Relaxed structures from a DFT study of interstitial H at the Si core of the Frank partial of vacancy type in SiC (P63mc)

They can include metastable forms and reference structures, such as a clean host or a free molecule. Learned potentials proposed many of the starting structures, and made any amorphous part.

The defect in the perfect supercell (C384HSi384), relaxed in r2SCAN:
769
Lattice="15.992 -20.1532 0 15.992 20.1532 0 0 0 12.3107" pbc="T T T"
Si 17.841 -17.565 0.015
C 17.782 -15.705 0.002
C 21.324 -13.224 0
Si 19.55 -12.589 -0.001
C 10.661 -8.188 0
C 21.323 -8.187 -0.001
Si 7.108 -7.559 0
Si 12.438 -7.557 -0.001
Si 17.769 -7.555 -0.001
Si 23.1 -7.558 0
C 7.107 -5.664 0.002
C 12.437 -5.663 0.001
C 17.768 -5.662 0.001
C 23.099 -5.663 0.002
Si 5.331 -5.042 0.003
Si 10.661 -5.039 0.001
Si 15.991 -5.038 0.001
Si 21.321 -5.039 0.001
Si 26.65 -5.043 0.002
C 5.331 -3.152 0.003
C 10.661 -3.151 0.001
C 15.992 -3.15 0
C 21.322 -3.15 0
C 26.652 -3.152 0
Si 3.558 -2.526 0.003
Si 8.885 -2.52 0.001
Si 14.215 -2.519 0
Si 19.545 -2.519 0
Si 24.873 -2.521 0
C 3.556 -0.627 0.002
C 8.885 -0.625 0
C 14.216 -0.625 -0.001
C 30.18 -0.644 0.003
Si 5.339 0 0.002
Si 10.663 -0.001 0
Si 15.992 -0.001 -0.001
C 5.333 1.889 0.002
C 10.662 1.887 0.001
C 15.992 1.887 0
Si 7.113 2.52 0.001
Si 12.439 2.518 0.001
Si 17.769 2.518 -0.001
C 7.108 4.414 0.002
C 12.438 4.413 0.002
C 17.768 4.413 0.001
C 23.099 4.413 0
Si 5.334 5.042 0.002
Si 10.662 5.037 0.002
Si 15.992 5.036 0.001
Si 21.321 5.037 0
C 10.662 6.925 0.001
C 15.992 6.925 0
C 21.323 6.925 0
Si 8.886 7.557 0
Si 14.216 7.555 0
Si 19.546 7.555 0
C 14.216 9.45 -0.001
C 19.547 9.45 -0.001
Si 10.662 10.074 -0.001
Si 15.993 10.071 -0.001
Si 21.324 10.074 -0.001
C 10.661 11.963 0
C 15.992 11.961 0.001
C 21.323 11.963 0
Si 12.437 12.59 0.001
Si 17.769 12.589 0.002
C 12.436 14.486 0.003
C 17.768 14.487 0.004
Si 15.99 15.1 0.005
C 15.989 17.001 0.006
Si 14.195 17.599 0.003
Si 15.964 19.926 0.048
C 15.112 -15.764 1.523
Si 13.326 -15.12 1.533
Si 18.668 -15.096 1.549
C 13.331 -13.232 1.535
C 18.661 -13.217 1.541
Si 11.55 -12.597 1.536
Si 16.883 -12.59 1.537
C 11.552 -10.703 1.536
C 16.882 -10.699 1.535
C 22.212 -10.7 1.537
Si 7.997 -10.078 1.537
Si 13.327 -10.076 1.536
Si 18.659 -10.074 1.537
C 7.996 -8.189 1.539
C 13.327 -8.188 1.538
C 18.657 -8.187 1.538
C 23.988 -8.189 1.539
Si 9.773 -7.558 1.539
Si 15.103 -7.556 1.538
Si 20.434 -7.556 1.538
Si 25.764 -7.56 1.54
C 9.772 -5.663 1.54
C 15.102 -5.662 1.54
C 20.433 -5.662 1.54
C 25.764 -5.664 1.541
Si 7.996 -5.04 1.541
Si 13.326 -5.039 1.54
Si 18.656 -5.038 1.54
Si 23.986 -5.04 1.54
C 2.67 -3.157 1.543
C 7.996 -3.151 1.54
C 13.326 -3.15 1.539
C 18.657 -3.15 1.539
C 23.987 -3.151 1.539
C 29.313 -3.159 1.545
Si 6.221 -2.521 1.542
Si 11.55 -2.519 1.54
Si 16.88 -2.519 1.539
Si 22.21 -2.52 1.538
Si 27.534 -2.526 1.541
C 6.22 -0.625 1.54
C 11.55 -0.625 1.538
C 16.881 -0.625 1.538
C 22.212 -0.625 1.537
C 27.537 -0.63 1.538
Si 2.679 0.001 1.54
Si 7.999 -0.001 1.539
Si 13.328 -0.001 1.538
Si 18.657 -0.001 1.537
Si 23.987 -0.001 1.537
C 2.671 1.892 1.543
C 7.997 1.888 1.54
C 13.327 1.887 1.539
C 18.657 1.887 1.538
C 23.988 1.887 1.537
C 29.324 1.877 1.527
Si 4.456 2.524 1.544
Si 9.775 2.519 1.54
Si 15.104 2.518 1.539
Si 20.433 2.518 1.538
Si 25.762 2.519 1.536
C 4.444 4.417 1.542
C 9.773 4.413 1.541
C 15.103 4.412 1.54
C 20.434 4.413 1.539
C 25.764 4.413 1.538
Si 7.998 5.038 1.541
Si 13.327 5.036 1.54
Si 18.657 5.036 1.539
Si 23.986 5.037 1.538
C 7.997 6.926 1.539
C 13.327 6.925 1.54
C 18.658 6.925 1.539
C 23.988 6.925 1.538
Si 6.222 7.56 1.539
Si 11.551 7.556 1.539
Si 16.881 7.555 1.539
Si 22.211 7.556 1.538
C 16.881 9.45 1.538
C 11.55 9.45 1.538
C 22.212 9.451 1.538
Si 7.997 10.076 1.538
Si 13.327 10.072 1.538
Si 18.658 10.073 1.538
C 13.326 11.962 1.54
C 18.658 11.962 1.54
Si 15.103 12.589 1.541
Si 20.435 12.591 1.54
C 15.101 14.485 1.544
C 20.435 14.487 1.542
Si 13.322 15.102 1.545
Si 18.66 15.104 1.543
Si 15.092 -17.654 1.558
C 0.899 -0.644 1.565
Si 29.303 -0.01 1.551
Si 16.889 17.599 1.558
C 15.999 -18.276 3.069
Si 17.777 -17.631 3.083
C 17.772 -15.739 3.078
Si 15.996 -15.119 3.074
C 10.663 -13.228 3.075
C 15.992 -13.232 3.071
C 21.324 -13.225 3.078
Si 14.216 -12.596 3.075
Si 19.55 -12.589 3.079
C 8.886 -10.702 3.075
C 14.217 -10.703 3.074
C 19.548 -10.698 3.076
Si 10.662 -10.078 3.075
Si 15.993 -10.075 3.075
Si 21.325 -10.075 3.076
C 10.662 -8.189 3.077
C 15.992 -8.188 3.076
C 21.323 -8.187 3.077
Si 7.108 -7.559 3.078
Si 12.438 -7.557 3.077
Si 17.769 -7.556 3.077
Si 23.1 -7.557 3.078
C 7.107 -5.664 3.08
C 12.437 -5.663 3.079
C 17.768 -5.662 3.078
C 23.099 -5.663 3.079
Si 5.331 -5.042 3.081
Si 10.661 -5.039 3.079
Si 15.991 -5.038 3.078
Si 21.321 -5.039 3.079
Si 26.65 -5.043 3.081
C 5.331 -3.151 3.081
C 10.661 -3.151 3.079
C 15.992 -3.15 3.078
C 21.322 -3.15 3.078
C 26.651 -3.153 3.08
Si 3.557 -2.522 3.083
Si 8.885 -2.52 3.079
Si 14.215 -2.519 3.078
Si 19.545 -2.519 3.077
Si 24.873 -2.521 3.078
C 3.554 -0.624 3.078
C 8.885 -0.625 3.078
C 14.216 -0.625 3.077
C 19.546 -0.625 3.076
C 24.876 -0.626 3.076
C 30.207 -0.631 3.078
Si 5.336 -0.001 3.079
Si 10.663 -0.001 3.078
Si 15.992 -0.001 3.077
Si 21.323 -0.001 3.076
Si 26.649 -0.003 3.078
C 5.334 1.888 3.081
C 10.662 1.887 3.079
C 15.992 1.887 3.077
C 21.323 1.887 3.076
C 26.656 1.886 3.073
Si 7.113 2.52 3.08
Si 12.439 2.518 3.078
Si 17.769 2.518 3.077
Si 23.098 2.518 3.076
Si 28.43 2.518 3.077
C 7.108 4.414 3.08
C 12.438 4.413 3.079
C 17.768 4.413 3.078
C 23.099 4.413 3.077
C 28.433 4.41 3.073
Si 5.335 5.041 3.082
Si 10.662 5.037 3.079
Si 15.992 5.036 3.079
Si 21.322 5.037 3.078
Si 26.652 5.037 3.076
C 10.662 6.925 3.079
C 15.992 6.925 3.078
C 21.323 6.925 3.077
Si 8.886 7.557 3.078
Si 14.216 7.555 3.078
Si 19.546 7.555 3.077
Si 24.877 7.557 3.076
C 14.216 9.45 3.077
C 8.885 9.451 3.076
C 19.547 9.45 3.077
Si 10.662 10.074 3.077
Si 15.993 10.072 3.078
Si 21.324 10.074 3.077
C 10.661 11.963 3.078
C 15.992 11.962 3.079
C 21.323 11.963 3.078
Si 12.437 12.59 3.08
Si 17.769 12.59 3.08
C 12.435 14.486 3.083
C 17.768 14.486 3.082
Si 15.99 15.102 3.085
C 15.99 16.994 3.087
Si 14.212 17.623 3.083
Si 15.989 20.143 3.097
Si 15.101 -17.634 4.614
C 15.105 -15.743 4.611
Si 13.326 -15.115 4.614
Si 18.661 -15.112 4.62
C 13.328 -13.228 4.613
C 18.658 -13.225 4.615
Si 11.55 -12.596 4.614
Si 16.882 -12.595 4.612
C 11.551 -10.702 4.614
C 16.881 -10.702 4.612
C 22.213 -10.7 4.615
Si 7.997 -10.078 4.615
Si 13.327 -10.076 4.613
Si 18.658 -10.075 4.614
C 7.996 -8.189 4.616
C 13.327 -8.189 4.615
C 18.657 -8.187 4.616
C 23.988 -8.189 4.617
Si 9.773 -7.558 4.616
Si 15.103 -7.556 4.615
Si 20.434 -7.556 4.616
Si 25.764 -7.56 4.617
C 9.772 -5.663 4.618
C 15.102 -5.662 4.617
C 20.433 -5.662 4.617
C 25.763 -5.665 4.619
Si 7.996 -5.04 4.619
Si 13.326 -5.039 4.617
Si 18.656 -5.038 4.617
Si 23.986 -5.04 4.618
C 2.666 -3.152 4.62
C 7.996 -3.151 4.618
C 13.326 -3.15 4.617
C 18.657 -3.15 4.616
C 23.987 -3.151 4.617
C 29.317 -3.154 4.62
Si 6.221 -2.52 4.619
Si 11.55 -2.519 4.617
Si 16.88 -2.519 4.616
Si 22.21 -2.52 4.616
Si 27.539 -2.523 4.618
C 0.891 -0.63 4.623
C 6.219 -0.625 4.617
C 11.55 -0.625 4.616
C 16.881 -0.625 4.615
C 22.211 -0.625 4.614
C 27.542 -0.627 4.614
Si 2.668 -0.001 4.619
Si 7.998 -0.001 4.617
Si 13.328 -0.001 4.616
Si 18.657 -0.001 4.615
Si 23.986 -0.001 4.615
Si 29.315 -0.004 4.619
C 2.667 1.888 4.619
C 7.997 1.888 4.618
C 13.327 1.887 4.617
C 18.657 1.887 4.615
C 23.989 1.887 4.614
C 29.321 1.884 4.612
Si 4.446 2.521 4.62
Si 9.775 2.519 4.618
Si 15.104 2.518 4.617
Si 20.433 2.518 4.615
Si 25.764 2.519 4.614
C 4.443 4.415 4.619
C 9.773 4.413 4.619
C 15.103 4.412 4.618
C 20.434 4.413 4.617
C 25.766 4.413 4.615
Si 7.998 5.038 4.619
Si 13.327 5.036 4.618
Si 18.657 5.036 4.617
Si 23.987 5.037 4.615
C 7.997 6.926 4.617
C 13.327 6.925 4.617
C 18.658 6.925 4.617
C 23.989 6.925 4.615
Si 6.222 7.559 4.617
Si 11.551 7.556 4.617
Si 16.881 7.555 4.617
Si 22.211 7.556 4.616
C 16.882 9.45 4.616
C 11.551 9.45 4.616
C 22.212 9.451 4.615
Si 7.997 10.076 4.616
Si 13.327 10.072 4.616
Si 18.658 10.073 4.616
C 13.326 11.962 4.618
C 18.658 11.962 4.618
Si 15.103 12.589 4.619
Si 20.435 12.593 4.618
C 15.101 14.485 4.622
C 20.433 14.489 4.62
Si 13.324 15.108 4.621
Si 18.658 15.11 4.621
Si 16.882 17.627 4.625
C 15.994 -18.267 6.151
Si 17.771 -17.631 6.157
C 17.769 -15.738 6.157
Si 15.993 -15.112 6.151
C 10.662 -13.227 6.153
C 15.992 -13.226 6.151
C 21.324 -13.226 6.155
Si 14.215 -12.594 6.152
Si 19.548 -12.593 6.154
C 8.886 -10.702 6.153
C 14.216 -10.701 6.152
C 19.547 -10.7 6.152
Si 10.662 -10.077 6.153
Si 15.993 -10.075 6.151
Si 21.324 -10.075 6.154
C 10.661 -8.189 6.154
C 15.992 -8.188 6.153
C 21.323 -8.188 6.155
Si 7.108 -7.559 6.155
Si 12.438 -7.557 6.154
Si 17.769 -7.555 6.154
Si 23.099 -7.558 6.155
C 7.106 -5.664 6.157
C 12.437 -5.663 6.156
C 17.768 -5.662 6.156
C 23.098 -5.663 6.157
Si 5.33 -5.041 6.158
Si 10.661 -5.039 6.156
Si 15.991 -5.038 6.156
Si 21.321 -5.039 6.156
Si 26.651 -5.042 6.158
C 5.33 -3.151 6.158
C 10.661 -3.151 6.156
C 15.992 -3.15 6.155
C 21.322 -3.15 6.155
C 26.652 -3.152 6.156
Si 3.556 -2.521 6.159
Si 8.885 -2.52 6.157
Si 14.215 -2.519 6.155
Si 19.545 -2.519 6.155
Si 24.874 -2.521 6.155
C 3.553 -0.624 6.158
C 8.885 -0.625 6.155
C 14.216 -0.625 6.154
C 19.546 -0.625 6.154
C 24.877 -0.625 6.153
C 30.208 -0.627 6.155
Si 5.333 -0.001 6.157
Si 10.663 -0.001 6.155
Si 15.992 -0.001 6.154
Si 21.322 -0.001 6.154
Si 26.651 -0.002 6.153
C 5.331 1.888 6.157
C 10.662 1.887 6.156
C 15.992 1.887 6.155
C 21.323 1.887 6.154
C 26.653 1.887 6.152
Si 7.11 2.519 6.157
Si 12.439 2.518 6.156
Si 17.769 2.518 6.155
Si 23.099 2.519 6.153
Si 28.427 2.519 6.151
C 7.107 4.414 6.158
C 12.438 4.413 6.157
C 17.768 4.413 6.156
C 23.099 4.413 6.154
C 28.43 4.412 6.152
Si 5.332 5.04 6.157
Si 10.662 5.037 6.157
Si 15.992 5.036 6.156
Si 21.321 5.037 6.155
Si 26.652 5.038 6.153
C 10.662 6.925 6.156
C 15.992 6.925 6.156
C 21.323 6.925 6.155
Si 8.886 7.557 6.156
Si 14.216 7.555 6.156
Si 19.546 7.555 6.155
Si 24.876 7.557 6.154
C 14.216 9.45 6.155
C 8.886 9.451 6.154
C 19.547 9.45 6.154
Si 10.663 10.074 6.155
Si 15.993 10.072 6.155
Si 21.324 10.074 6.154
C 10.661 11.963 6.156
C 15.992 11.961 6.157
C 21.323 11.963 6.156
Si 12.437 12.591 6.157
Si 17.769 12.592 6.157
C 12.436 14.488 6.159
C 17.768 14.488 6.159
Si 15.991 15.108 6.16
C 15.991 17 6.16
Si 14.214 17.629 6.158
Si 15.991 20.15 6.158
Si 15.1 -17.63 7.684
C 15.103 -15.737 7.69
Si 13.324 -15.111 7.69
Si 18.66 -15.11 7.693
C 13.327 -13.225 7.691
C 18.658 -13.224 7.692
Si 11.548 -12.594 7.691
Si 16.883 -12.589 7.688
C 11.551 -10.7 7.691
C 16.882 -10.697 7.689
C 22.213 -10.7 7.692
Si 7.996 -10.078 7.692
Si 13.327 -10.075 7.69
Si 18.659 -10.073 7.691
C 7.996 -8.189 7.694
C 13.327 -8.188 7.692
C 18.657 -8.186 7.693
C 23.988 -8.189 7.694
Si 9.773 -7.557 7.693
Si 15.103 -7.556 7.693
Si 20.434 -7.556 7.694
Si 25.764 -7.559 7.695
C 9.772 -5.663 7.695
C 15.102 -5.662 7.695
C 20.433 -5.662 7.695
C 25.763 -5.664 7.696
Si 7.996 -5.04 7.696
Si 13.326 -5.039 7.695
Si 18.656 -5.038 7.695
Si 23.986 -5.04 7.695
C 2.665 -3.151 7.698
C 7.995 -3.151 7.696
C 13.326 -3.15 7.695
C 18.657 -3.15 7.694
C 23.987 -3.151 7.694
C 29.317 -3.153 7.696
Si 6.22 -2.52 7.696
Si 11.55 -2.519 7.695
Si 16.88 -2.519 7.694
Si 22.21 -2.519 7.694
Si 27.539 -2.522 7.694
C 0.888 -0.625 7.699
C 6.218 -0.625 7.695
C 11.55 -0.625 7.694
C 16.881 -0.625 7.693
C 22.212 -0.625 7.692
C 27.541 -0.626 7.692
Si 2.666 0.002 7.696
Si 7.998 -0.001 7.695
Si 13.328 -0.001 7.693
Si 18.657 -0.001 7.693
Si 23.987 -0.001 7.692
Si 29.314 -0.001 7.689
C 2.664 1.89 7.698
C 7.996 1.888 7.695
C 13.327 1.887 7.694
C 18.657 1.887 7.693
C 23.987 1.887 7.691
C 29.318 1.888 7.69
Si 4.444 2.522 7.695
Si 9.774 2.519 7.695
Si 15.104 2.518 7.694
Si 20.434 2.518 7.693
Si 25.761 2.52 7.69
C 4.442 4.415 7.697
C 9.773 4.413 7.696
C 15.103 4.412 7.695
C 20.434 4.413 7.694
C 25.764 4.413 7.692
Si 7.998 5.038 7.696
Si 13.327 5.036 7.696
Si 18.657 5.036 7.695
Si 23.986 5.038 7.693
C 7.997 6.926 7.695
C 13.327 6.925 7.695
C 18.658 6.925 7.694
C 23.988 6.926 7.692
Si 6.222 7.56 7.693
Si 11.551 7.556 7.695
Si 16.881 7.555 7.694
Si 22.211 7.557 7.693
C 16.882 9.45 7.693
C 11.551 9.45 7.693
C 22.212 9.451 7.692
Si 7.997 10.076 7.693
Si 13.327 10.072 7.694
Si 18.658 10.073 7.694
C 13.326 11.962 7.695
C 18.658 11.963 7.695
Si 15.103 12.59 7.695
Si 20.434 12.593 7.695
C 15.101 14.486 7.698
C 20.433 14.489 7.697
Si 13.324 15.109 7.697
Si 18.657 15.111 7.697
Si 16.881 17.63 7.696
C 15.988 -18.26 9.236
Si 17.771 -17.624 9.231
C 17.767 -15.732 9.236
Si 15.993 -15.097 9.22
C 10.66 -13.225 9.231
C 15.993 -13.217 9.227
C 21.324 -13.225 9.232
Si 14.214 -12.589 9.228
Si 19.549 -12.588 9.229
C 8.885 -10.701 9.231
C 14.216 -10.698 9.229
C 19.548 -10.697 9.229
Si 10.661 -10.075 9.23
Si 15.993 -10.073 9.229
Si 21.325 -10.075 9.231
C 10.661 -8.188 9.232
C 15.992 -8.187 9.231
C 21.323 -8.187 9.232
Si 7.108 -7.559 9.233
Si 12.438 -7.556 9.232
Si 17.769 -7.555 9.232
Si 23.1 -7.557 9.233
C 7.106 -5.664 9.235
C 12.437 -5.663 9.234
C 17.768 -5.662 9.234
C 23.099 -5.663 9.235
Si 5.331 -5.042 9.236
Si 10.661 -5.039 9.234
Si 15.991 -5.038 9.233
Si 21.321 -5.039 9.234
Si 26.65 -5.042 9.235
C 5.33 -3.151 9.236
C 10.661 -3.151 9.234
C 15.992 -3.15 9.233
C 21.322 -3.15 9.233
C 26.652 -3.152 9.233
Si 3.556 -2.522 9.234
Si 8.885 -2.52 9.234
Si 14.215 -2.519 9.233
Si 19.545 -2.519 9.232
Si 24.874 -2.521 9.232
C 3.551 -0.624 9.236
C 8.885 -0.625 9.233
C 14.216 -0.625 9.232
C 19.546 -0.625 9.231
C 24.877 -0.625 9.231
C 30.205 -0.628 9.231
Si 5.334 -0.001 9.234
Si 10.663 -0.001 9.233
Si 15.993 -0.001 9.232
Si 21.322 -0.001 9.231
Si 26.65 -0.001 9.229
Si 31.974 -0.003 9.226
C 5.331 1.888 9.234
C 10.662 1.887 9.234
C 15.992 1.887 9.233
C 21.323 1.888 9.231
C 26.65 1.887 9.229
Si 7.111 2.52 9.234
Si 12.439 2.518 9.233
Si 17.769 2.518 9.232
Si 23.098 2.519 9.231
Si 28.42 2.523 9.223
C 7.108 4.414 9.235
C 12.438 4.413 9.235
C 17.768 4.413 9.234
C 23.099 4.413 9.232
C 28.427 4.416 9.23
Si 5.334 5.041 9.233
Si 10.662 5.037 9.235
Si 15.992 5.036 9.234
Si 21.321 5.037 9.233
Si 26.648 5.041 9.231
C 10.662 6.925 9.234
C 15.992 6.925 9.233
C 21.323 6.925 9.232
Si 8.886 7.557 9.233
Si 14.216 7.555 9.233
Si 19.546 7.556 9.233
Si 24.875 7.558 9.231
C 14.216 9.45 9.232
C 8.885 9.451 9.232
C 19.547 9.45 9.232
Si 10.662 10.074 9.232
Si 15.993 10.072 9.233
Si 21.324 10.074 9.232
C 10.661 11.963 9.233
C 15.992 11.962 9.234
C 21.323 11.963 9.233
Si 12.437 12.591 9.233
Si 17.769 12.591 9.234
C 12.435 14.486 9.235
C 17.768 14.488 9.237
Si 15.99 15.104 9.235
C 15.989 16.997 9.234
Si 14.212 17.627 9.232
Si 15.055 -17.566 10.717
C 15.095 -15.706 10.761
Si 13.313 -15.097 10.767
Si 18.668 -15.097 10.765
C 13.323 -13.217 10.768
C 18.66 -13.217 10.768
Si 11.545 -12.59 10.769
Si 16.883 -12.587 10.767
C 11.55 -10.698 10.769
C 16.882 -10.697 10.768
C 22.212 -10.7 10.77
Si 7.996 -10.078 10.77
Si 13.327 -10.074 10.769
Si 18.659 -10.073 10.769
C 7.996 -8.189 10.772
C 13.327 -8.187 10.771
C 18.658 -8.186 10.771
C 23.988 -8.189 10.772
Si 9.773 -7.558 10.772
Si 15.103 -7.556 10.771
Si 20.434 -7.556 10.771
Si 25.764 -7.56 10.772
C 9.772 -5.663 10.773
C 15.103 -5.662 10.772
C 20.433 -5.662 10.773
C 25.763 -5.664 10.774
Si 7.996 -5.04 10.774
Si 13.326 -5.038 10.773
Si 18.656 -5.038 10.773
Si 23.986 -5.04 10.773
C 2.667 -3.155 10.775
C 7.996 -3.151 10.774
C 13.326 -3.15 10.772
C 18.657 -3.15 10.772
C 23.987 -3.151 10.772
C 29.314 -3.158 10.77
Si 6.221 -2.521 10.774
Si 11.55 -2.519 10.772
Si 16.88 -2.519 10.771
Si 22.209 -2.52 10.771
Si 27.536 -2.523 10.771
C 0.885 -0.638 10.779
C 6.219 -0.625 10.772
C 11.55 -0.625 10.771
C 16.881 -0.625 10.771
C 22.212 -0.625 10.77
C 27.543 -0.625 10.77
Si 2.678 -0.003 10.778
Si 7.999 -0.001 10.772
Si 13.328 -0.001 10.771
Si 18.657 -0.001 10.77
Si 23.986 -0.001 10.769
Si 29.311 0.001 10.76
C 2.664 1.894 10.779
C 7.997 1.888 10.773
C 13.327 1.887 10.772
C 18.657 1.887 10.771
C 23.987 1.887 10.77
C 29.314 1.892 10.767
Si 4.452 2.523 10.771
Si 9.775 2.519 10.773
Si 15.104 2.518 10.772
Si 20.433 2.518 10.771
Si 25.76 2.52 10.769
C 4.444 4.417 10.773
C 9.773 4.413 10.774
C 15.103 4.412 10.773
C 20.434 4.413 10.772
C 25.764 4.414 10.771
Si 7.998 5.039 10.773
Si 13.327 5.036 10.773
Si 18.657 5.036 10.772
Si 23.985 5.038 10.771
C 7.997 6.926 10.772
C 13.327 6.925 10.772
C 18.658 6.925 10.772
C 23.988 6.926 10.771
Si 6.222 7.56 10.771
Si 11.551 7.556 10.772
Si 16.881 7.555 10.772
Si 22.211 7.557 10.771
C 16.882 9.45 10.771
C 11.551 9.45 10.771
C 22.212 9.451 10.77
Si 7.997 10.076 10.771
Si 13.328 10.073 10.771
Si 18.658 10.073 10.771
C 13.326 11.962 10.773
C 18.658 11.963 10.773
Si 15.103 12.589 10.773
Si 20.435 12.592 10.773
C 15.102 14.487 10.776
C 20.434 14.488 10.775
Si 13.323 15.104 10.773
Si 18.659 15.105 10.775
Si 16.885 17.605 10.766
H 16.441 -18.937 11.547
C 16.02 -18.198 12.262
Si 15.995 -15.102 12.305
C 10.661 -13.227 12.308
C 15.993 -13.222 12.308
Si 14.214 -12.59 12.307
C 8.886 -10.702 12.309
C 14.216 -10.699 12.307
C 19.548 -10.697 12.308
Si 10.662 -10.076 12.309
Si 15.993 -10.073 12.308
Si 21.325 -10.075 12.309
C 15.992 -8.187 12.309
C 19.546 -0.625 12.309
C 24.877 -0.625 12.308
Si 21.322 -0.001 12.309
Si 26.651 -0.001 12.309
C 21.323 1.887 12.309
C 26.653 1.887 12.308
Si 23.098 2.519 12.309
Si 28.422 2.521 12.305
C 28.429 4.414 12.307
Si 26.648 5.039 12.309
Si 24.875 7.558 12.309
C 8.885 9.451 12.309
